Relaxed structures: WMo11

One point defect at a time was put into WMo11: Mo vacancy (site 1 of 5); Mo vacancy (site 2 of 5); Mo vacancy (site 5 of 5). The perfect cell has 24 atoms. Its lattice was held, and the atoms relaxed.

A neutral Mo vacancy (site 1 of 5) in WMo11 (Immm), 24-atom cell, relaxed in r2SCAN:
{"group": "C2/m", "cell": {"a": 7.723, "b": 13.373, "c": 7.723, "beta": 109.45}, "sites": [["Mo", "2c", 0, 0, 0.5], ["Mo", "4g", 0, 0.166, 0], ["Mo", "4h", 0, 0.3342, 0.5], ["Mo", "4i", 0.1242, 0.5, 0.3725], ["Mo", "4i", 0.127, 0, 0.8762], ["Mo", "8j", 0.1246, 0.1672, 0.3755], ["Mo", "8j", 0.1249, 0.3344, 0.8759], ["Mo", "8j", 0.2486, 0.3336, 0.2475], ["W", "4i", 0.2499, 0.5, 0.7498]]}

A neutral Mo vacancy (site 1 of 5) in WMo11 (Immm), 24-atom cell, relaxed in PBEsol:
{"group": "C2/m", "cell": {"a": 7.674, "b": 13.284, "c": 7.674, "beta": 109.49}, "sites": [["Mo", "2c", 0, 0, 0.5], ["Mo", "4g", 0, 0.1661, 0], ["Mo", "4h", 0, 0.3344, 0.5], ["Mo", "4i", 0.1241, 0.5, 0.3719], ["Mo", "4i", 0.1274, 0, 0.8762], ["Mo", "8j", 0.1245, 0.1673, 0.3756], ["Mo", "8j", 0.1247, 0.3344, 0.8758], ["Mo", "8j", 0.2487, 0.3334, 0.2475], ["W", "4i", 0.2498, 0, 0.2503]]}

A neutral Mo vacancy (site 2 of 5) in WMo11 (Immm), 24-atom cell, relaxed in r2SCAN:
23
Lattice="-2.2299 -3.1524 -6.6863 2.2299 3.1524 -6.6863 4.4597 -6.3048 0" pbc="T T T"
Mo 4.459 -4.728 -11.15
Mo 2.226 -3.148 -11.151
Mo 0.018 -1.585 -11.148
Mo 4.459 -6.301 -8.924
Mo 2.211 -4.724 -8.908
Mo 0.003 -3.163 -8.885
Mo 4.462 -3.159 -8.915
Mo 2.23 -1.575 -8.911
Mo 2.21 -6.291 -6.686
Mo 4.46 -4.727 -6.686
W -2.217 -3.162 -6.686
W 2.218 -3.155 -6.686
Mo -0.002 -1.574 -6.686
Mo 4.461 -1.567 -6.686
Mo 2.25 0.008 -6.686
Mo 2.211 -4.724 -4.465
Mo 0.003 -3.163 -4.487
Mo 4.462 -3.159 -4.458
Mo 2.23 -1.575 -4.462
Mo 4.459 -6.301 -4.449
Mo 4.459 -4.728 -2.222
Mo 2.226 -3.148 -2.222
Mo 0.018 -1.585 -2.225

A neutral Mo vacancy (site 2 of 5) in WMo11 (Immm), 24-atom cell, relaxed in PBEsol:
23
Lattice="-2.2148 -3.1334 -6.6418 2.2148 3.1334 -6.6418 4.4296 -6.2668 0" pbc="T T T"
Mo 4.429 -4.699 -11.08
Mo 2.212 -3.129 -11.079
Mo 0.017 -1.577 -11.07
Mo 4.429 -6.262 -8.865
Mo 2.197 -4.694 -8.852
Mo 4.431 -3.14 -8.857
Mo 2.215 -1.565 -8.852
Mo 0.002 -3.144 -8.828
Mo 2.192 -6.251 -6.642
Mo 4.43 -4.699 -6.642
W -2.198 -3.146 -6.642
W 2.201 -3.138 -6.642
Mo -0.001 -1.56 -6.642
Mo 4.43 -1.561 -6.642
Mo 2.236 0.01 -6.642
Mo 0.002 -3.144 -4.456
Mo 4.429 -6.262 -4.419
Mo 2.197 -4.694 -4.432
Mo 4.431 -3.14 -4.426
Mo 2.215 -1.565 -4.431
Mo 4.429 -4.699 -2.204
Mo 2.212 -3.129 -2.205
Mo 0.017 -1.577 -2.213

A neutral Mo vacancy (site 5 of 5) in WMo11 (Immm), 24-atom cell, relaxed in r2SCAN:
23
Lattice="-2.2299 -3.1524 -6.6863 2.2299 3.1524 -6.6863 4.4597 -6.3048 0" pbc="T T T"
W 4.456 -6.297 -13.356
Mo 2.244 -3.16 -11.138
Mo 0.001 -1.575 -11.142
Mo 4.455 -6.298 -8.932
Mo 2.248 -4.737 -8.924
Mo 0 -3.158 -8.904
Mo 4.465 -3.16 -8.922
Mo 2.229 -1.577 -8.925
Mo 2.233 -6.315 -6.67
Mo -0.001 -4.73 -6.681
Mo 4.461 -4.732 -6.682
W 2.23 -3.148 -6.69
Mo -0.016 -1.568 -6.68
Mo 4.475 -1.579 -6.679
Mo 2.231 -0.003 -6.692
Mo 4.447 -6.308 -4.453
Mo 2.228 -4.733 -4.458
Mo -0.017 -3.14 -4.463
Mo 4.476 -3.146 -4.464
Mo 2.231 -1.575 -4.458
Mo 4.46 -4.729 -2.236
Mo 2.229 -3.149 -2.228
Mo -0.018 -1.572 -2.24

A neutral Mo vacancy (site 5 of 5) in WMo11 (Immm), 24-atom cell, relaxed in PBEsol:
23
Lattice="-2.2148 -3.1334 -6.6418 2.2148 3.1334 -6.6418 4.4296 -6.2668 0" pbc="T T T"
W 4.427 -6.258 -13.266
Mo 2.232 -3.144 -11.065
Mo 0 -1.568 -11.067
Mo 4.427 -6.26 -8.874
Mo 2.232 -4.71 -8.863
Mo 4.433 -3.141 -8.867
Mo 2.214 -1.567 -8.87
Mo 0 -3.14 -8.846
Mo 2.216 -6.276 -6.624
Mo -0.001 -4.702 -6.632
Mo 4.431 -4.704 -6.638
W 2.215 -3.129 -6.646
Mo -0.015 -1.557 -6.638
Mo 4.444 -1.57 -6.637
Mo 2.216 -0.003 -6.647
Mo 4.416 -6.272 -4.423
Mo 2.215 -4.702 -4.428
Mo -0.02 -3.118 -4.431
Mo 4.447 -3.126 -4.433
Mo 2.216 -1.565 -4.427
Mo 4.43 -4.7 -2.221
Mo 2.214 -3.129 -2.213
Mo -0.018 -1.561 -2.222
